Relaxed structures from a DFT study of the aqueous cleavage of the Si-C bond of Si(OH)3-CH2SiH3 (a cluster model of SiC or SiCO) by OH⁻; 4 further explicit waters

They can include metastable forms and fragments. Learned potentials proposed many of the starting structures.

The reactants' complex (1 C, 17 H, 8 O and 2 Si atoms, charge -1, singlet), relaxed in B3LYP-D4 in a continuum of water:
28
pbc="F F F"
O 0.123 -0.503 -1.786
Si 0.014 0.545 -0.489
O -1.603 0.868 -0.226
O 0.705 -0.077 0.821
C 0.77 2.147 -1.063
Si 0.046 2.967 -2.578
O -0.828 -2.954 -0.764
O 1.364 -2.617 0.783
O -2.652 -1.515 0.843
O -0.826 -0.826 2.827
O 2.601 1.296 2.053
H -0.209 -1.409 -1.606
H -2.107 0.101 0.131
H 1.88 0.792 1.568
H 1.844 1.971 -1.251
H 0.714 2.869 -0.228
H -1.387 3.31 -2.38
H 0.763 4.23 -2.903
H 0.14 2.085 -3.771
H -0.92 -3.818 -1.192
H 1.277 -2.924 1.698
H 1.154 -1.629 0.816
H -2.093 -1.36 1.641
H -0.029 -3.016 -0.177
H -1.115 -0.043 3.318
H -0.232 -0.475 2.091
H 2.721 2.106 1.537
H -2.115 -2.12 0.286

The products' complex (1 C, 17 H, 8 O and 2 Si atoms, charge -1, singlet), relaxed in B3LYP-D4 in a continuum of water:
28
pbc="F F F"
O 0.606 0.193 3
Si 0.959 -0.078 1.401
O 0.372 -1.578 0.982
O 0.441 1.071 0.431
C 1.007 -1.562 -2.684
Si 2.251 -0.169 -2.743
O 2.607 -0.26 1.467
O -2.167 0.659 2.949
O -2.392 -1.127 0.767
O -1.592 0.608 -1.141
O -1.241 2.816 1.452
H -0.356 0.338 3.156
H -0.603 -1.603 0.871
H 1.519 -2.538 -2.675
H 0.39 -1.487 -1.776
H 0.344 -1.526 -3.563
H 3.131 -0.292 -3.938
H 3.129 -0.182 -1.542
H 1.582 1.157 -2.808
H 3.074 -0.251 0.619
H -1.974 1.495 2.463
H -2.38 0.013 2.241
H -2.252 -0.533 -0.018
H -3.113 -1.729 0.529
H -0.759 0.776 -0.588
H -1.286 0.145 -1.935
H -0.758 3.444 2.009
H -0.538 2.199 1.072

An intermediate (1 C, 17 H, 8 O and 2 Si atoms, charge -1, singlet), relaxed in B3LYP-D4 in a continuum of water:
28
pbc="F F F"
O 1.131 0.458 -0.386
Si -0.56 0.211 -0.376
O -1.233 -1.141 0.431
O -0.321 -0.766 -1.889
C -1.748 1.421 -1.216
Si -0.885 2.874 -2.003
O -0.553 1.107 1.168
O 0.181 -2.025 2.652
O 2.381 -1.754 0.905
O 0.955 0.592 3.289
O 1.246 -2.972 -1.434
H 1.515 0.176 -1.229
H 0.436 0.821 2.462
H -1.138 -0.943 -2.375
H -2.465 1.83 -0.484
H -2.332 0.923 -2.009
H -0.127 3.673 -1.003
H -1.846 3.802 -2.663
H 0.08 2.435 -3.048
H -1.44 1.199 1.541
H 0.458 -1.168 3.047
H -0.387 -1.747 1.894
H 2.044 -0.907 0.54
H 1.7 -1.989 1.574
H -1.332 -1.906 -0.153
H 1.885 0.678 3.035
H 0.653 -2.208 -1.653
H 1.7 -2.674 -0.618
